Relaxed surfaces of MgN2Ti2C (P-3m1)

Miller indices refer to the conventional cell with roughly a = 3.0 Å, c = 7.5 Å. A slab's termination, or an adsorbate's site, needn't be the most stable one. Unless it was free, the lattice is the bulk crystal's, which may come from another functional.

A (01-12) slab (5 C, 5 Mg, 10 N and 10 Ti atoms), relaxed in PBEsol:
30
Lattice="3.0092 0 0 0 9.1096 0 0 0 23.36" pbc="T T F"
Mg 0 0.024 7.382
N 1.505 1.627 7.352
C 1.505 4.559 7.409
Ti 0 2.966 7.53
Ti 0 6.061 7.497
N 1.505 7.494 7.459
N 0 3.066 9.483
C 0 6.039 9.525
Ti 1.505 7.616 9.513
Mg 1.505 1.471 9.551
Ti 1.505 4.52 9.581
N 0 9.001 9.606
N 1.505 4.58 11.61
N 1.505 1.384 11.75
Mg 0 2.982 11.68
Ti 0 6.017 11.683
C 1.505 7.537 11.68
Ti 0 9.056 11.677
Ti 1.505 1.445 13.779
Mg 1.505 4.493 13.808
N 0 6.073 13.754
Ti 1.505 7.458 13.847
C 0 9.035 13.835
N 0 2.899 13.877
Ti 0 2.998 15.83
N 1.505 7.58 15.9
Ti 0 9.013 15.863
C 1.505 1.406 15.951
N 1.505 4.337 16.008
Mg 0 5.94 15.978
